Relaxed structures: P42/nmc ZrO2(100) on P63mc AlN(11-20)

3 cells of ZrO2(100) on 2 of AlN(11-20), with [001] along [0001]; the film is strained by −0.4% and −4.4% in the plane and +1.2% along its normal. The learned potential PET-MAD placed the film on the substrate, for up to three pairs of terminations. DFT then relaxed up to 6 Å on each side of the interface, with the rest of the substrate held and the rest of the film rigid, and the same atoms of each slab alone.

The strained slab of P42/nmc ZrO2(100) alone (66 O and 33 Zr atoms), relaxed in r2SCAN+rVV10:
99
Lattice="4.9718 0 0 0 10.7442 0 0 0 32" pbc="T T F"
O 0.264 0.828 6.839
O 0.265 4.411 6.839
O 0.264 7.991 6.839
O 2.677 0.829 6.886
O 2.676 4.408 6.886
O 2.676 7.992 6.886
Zr 1.396 2.619 7.122
Zr 1.394 6.201 7.122
Zr 1.395 9.782 7.122
Zr 3.909 0.828 8.517
Zr 3.908 4.41 8.517
Zr 3.908 7.991 8.517
O 0.112 2.619 8.714
O 2.605 2.619 8.724
O 0.111 6.201 8.715
O 2.605 6.2 8.723
O 0.111 9.781 8.715
O 2.605 9.782 8.724
O 3.085 0.828 10.521
O 3.085 4.41 10.52
O 3.086 7.991 10.52
O 0.59 0.828 10.597
Zr 1.6 2.619 10.617
O 0.591 4.41 10.598
Zr 1.6 6.2 10.617
O 0.59 7.991 10.598
Zr 1.6 9.782 10.617
Zr 4.112 0.829 12.362
O 0.195 2.619 12.363
O 2.672 2.62 12.362
Zr 4.112 4.41 12.362
O 0.195 6.201 12.363
O 2.672 6.201 12.362
Zr 4.112 7.991 12.362
O 0.195 9.782 12.363
O 2.672 9.782 12.362
O 0.578 0.824 14.181
O 3.072 0.821 14.182
Zr 1.635 2.615 14.181
O 0.578 4.405 14.181
O 3.072 4.402 14.182
Zr 1.635 6.196 14.181
O 0.578 7.986 14.181
O 3.072 7.984 14.182
Zr 1.635 9.778 14.181
Zr 4.112 0.829 16
O 0.195 2.619 16.001
O 2.672 2.62 16
Zr 4.112 4.41 16
O 0.195 6.201 16.001
O 2.672 6.201 16
Zr 4.112 7.991 16
O 0.195 9.782 16.001
O 2.672 9.782 16
O 0.578 0.824 17.819
O 3.072 0.821 17.82
Zr 1.635 2.615 17.819
O 0.578 4.405 17.819
O 3.072 4.402 17.82
Zr 1.635 6.196 17.819
O 0.578 7.986 17.819
O 3.072 7.984 17.82
Zr 1.635 9.778 17.819
Zr 4.112 0.829 19.638
O 0.195 2.619 19.639
O 2.672 2.62 19.638
Zr 4.112 4.41 19.638
O 0.195 6.201 19.639
O 2.672 6.201 19.638
Zr 4.112 7.991 19.638
O 0.195 9.782 19.639
O 2.672 9.782 19.638
O 0.598 0.827 21.399
Zr 1.599 2.618 21.371
O 0.598 4.409 21.399
Zr 1.599 6.199 21.371
O 0.598 7.99 21.399
Zr 1.599 9.78 21.371
O 3.09 0.829 21.477
O 3.09 4.41 21.477
O 3.09 7.992 21.477
O 0.097 2.618 23.292
O 2.589 2.619 23.267
O 0.097 6.199 23.292
O 2.589 6.2 23.267
O 0.097 9.781 23.292
O 2.589 9.781 23.267
Zr 3.903 0.827 23.482
Zr 3.903 4.409 23.482
Zr 3.903 7.99 23.482
Zr 1.392 2.619 24.873
Zr 1.392 6.2 24.873
Zr 1.392 9.782 24.873
O 2.681 0.829 25.117
O 2.681 4.41 25.117
O 2.681 7.992 25.117
O 0.274 0.827 25.172
O 0.274 4.408 25.172
O 0.274 7.99 25.172
